Relaxed crystal structures

K3Cu8Se6 (C2/m), relaxed in r2SCAN:
{"group": "C2/m", "cell": {"a": 17.944, "b": 3.954, "c": 10.085, "beta": 105.73}, "sites": [["K", "2a", 0, 0, 0], ["K", "4i", 0.19, 0, 0.2988], ["Cu", "4i", 0.0174, 0, 0.6363], ["Cu", "4i", 0.1979, 0, 0.9112], ["Cu", "4i", 0.3952, 0, 0.2184], ["Cu", "4i", 0.4217, 0, 0.4709], ["Se", "4i", 0.1567, 0, 0.6477], ["Se", "4i", 0.3413, 0, 0.977], ["Se", "4i", 0.4613, 0, 0.7136]]}

KCu4AsSe (R3m), relaxed in LDA:
{"group": "R3m", "cell": {"a": 4.037, "c": 24.969}, "sites": [["K", "3a", 0, 0, 0], ["Cu", "3a", 0, 0, 0.1506], ["Cu", "3a", 0, 0, 0.8546], ["Cu", "3a", 0, 0, 0.4522], ["Cu", "3a", 0, 0, 0.5562], ["As", "3a", 0, 0, 0.2439], ["Se", "3a", 0, 0, 0.7542]]}

KLaCu2As2 (P-3m1), relaxed in LDA:
{"group": "P-3m1", "cell": {"a": 4.142, "c": 8.744}, "sites": [["La", "1a", 0, 0, 0], ["K", "1b", 0, 0, 0.5], ["As", "2d", "1/3", "2/3", 0.2202], ["Cu", "2d", "1/3", "2/3", 0.7732]]}

KYCu2As2 (P-3m1), relaxed in r2SCAN:
{"group": "P-3m1", "cell": {"a": 4.144, "c": 8.767}, "sites": [["Y", "1a", 0, 0, 0], ["K", "1b", 0, 0, 0.5], ["As", "2d", "1/3", "2/3", 0.2101], ["Cu", "2d", "1/3", "2/3", 0.7888]]}

KLaCu2Sb2 (P-3m1), relaxed in LDA:
{"group": "P-3m1", "cell": {"a": 4.397, "c": 9.033}, "sites": [["La", "1a", 0, 0, 0], ["K", "1b", 0, 0, 0.5], ["Sb", "2d", "1/3", "2/3", 0.2252], ["Cu", "2d", "1/3", "2/3", 0.7857]]}

KLaCu2Sb2 (Pnnm), relaxed in LDA:
{"group": "Pnnm", "cell": {"a": 8.658, "b": 7.605, "c": 4.4}, "sites": [["La", "2a", 0, 0, 0], ["K", "2d", 0, 0.5, 0.5], ["Sb", "4g", 0.2671, 0.3335, 0], ["Cu", "4g", 0.2529, 0.6693, 0]]}

KLaCu2Sb2 (C2/m), relaxed in LDA:
{"group": "C2/m", "cell": {"a": 22.618, "b": 4.419, "c": 8.789, "beta": 90.05}, "sites": [["K", "2a", 0, 0, 0], ["La", "4i", 0.3408, 0, -0.003], ["La", "2c", 0, 0, 0.5], ["K", "4i", 0.3225, 0, 0.5003], ["Sb", "4i", 0.1111, 0, 0.2488], ["Sb", "4i", 0.443, 0, 0.2747], ["Sb", "4i", 0.7788, 0, 0.2053], ["Cu", "4i", 0.2227, 0, 0.2026], ["Cu", "4i", 0.5559, 0, 0.2637], ["Cu", "4i", 0.8896, 0, 0.2508]]}

KLaCu2Sb2 (C2/m), relaxed in r2SCAN:
{"group": "C2/m", "cell": {"a": 23.105, "b": 4.498, "c": 9.104, "beta": 90.06}, "sites": [["K", "2a", 0, 0, 0], ["La", "4i", 0.3394, 0, -0.002], ["La", "2c", 0, 0, 0.5], ["K", "4i", 0.324, 0, 0.5019], ["Sb", "4i", 0.1111, 0, 0.2442], ["Sb", "4i", 0.4434, 0, 0.2738], ["Sb", "4i", 0.7789, 0, 0.209], ["Cu", "4i", 0.2229, 0, 0.2098], ["Cu", "4i", 0.5558, 0, 0.2575], ["Cu", "4i", 0.8897, 0, 0.252]]}

KLaCu2As2 (C2/m), relaxed in r2SCAN:
{"group": "C2/m", "cell": {"a": 21.695, "b": 4.229, "c": 8.823, "beta": 90.04}, "sites": [["K", "2a", 0, 0, 0], ["La", "4i", 0.3391, 0, -0.0004], ["La", "2c", 0, 0, 0.5], ["K", "4i", 0.324, 0, 0.5038], ["As", "4i", 0.1109, 0, 0.2407], ["As", "4i", 0.4431, 0, 0.2772], ["As", "4i", 0.7787, 0, 0.2047], ["Cu", "4i", 0.2229, 0, 0.2195], ["Cu", "4i", 0.5556, 0, 0.2565], ["Cu", "4i", 0.8893, 0, 0.2542]]}

KLa2Cu2As3 (R-3m), relaxed in r2SCAN:
{"group": "R-3m", "cell": {"a": 4.271, "c": 37.69}, "sites": [["As", "3a", 0, 0, 0], ["K", "3b", 0, 0, 0.5], ["La", "6c", 0, 0, 0.3819], ["As", "6c", 0, 0, 0.2333], ["Cu", "6c", 0, 0, 0.1015]]}

KLa2Cu2As3 (P63/mmc), relaxed in r2SCAN:
{"group": "P6_3/mmc", "cell": {"a": 4.263, "c": 25.42}, "sites": [["K", "2a", 0, 0, 0], ["As", "2c", "1/3", "2/3", 0.25], ["La", "4e", 0, 0, 0.1749], ["As", "4f", "1/3", "2/3", 0.5989], ["Cu", "4f", "1/3", "2/3", 0.0964]]}

KLa2Cu2As3 (R3m), relaxed in r2SCAN:
{"group": "R3m", "cell": {"a": 4.264, "c": 75.989}, "sites": [["K", "3a", 0, 0, 0], ["K", "3a", 0, 0, 0.1678], ["La", "3a", 0, 0, 0.0587], ["La", "3a", 0, 0, 0.109], ["La", "3a", 0, 0, 0.2266], ["La", "3a", 0, 0, 0.9414], ["Cu", "3a", 0, 0, 0.3657], ["Cu", "3a", 0, 0, 0.4686], ["Cu", "3a", 0, 0, 0.5336], ["Cu", "3a", 0, 0, 0.6344], ["As", "3a", 0, 0, 0.6999], ["As", "3a", 0, 0, 0.4171], ["As", "3a", 0, 0, 0.801], ["As", "3a", 0, 0, 0.8677], ["As", "3a", 0, 0, 0.584], ["As", "3a", 0, 0, 0.3004]]}
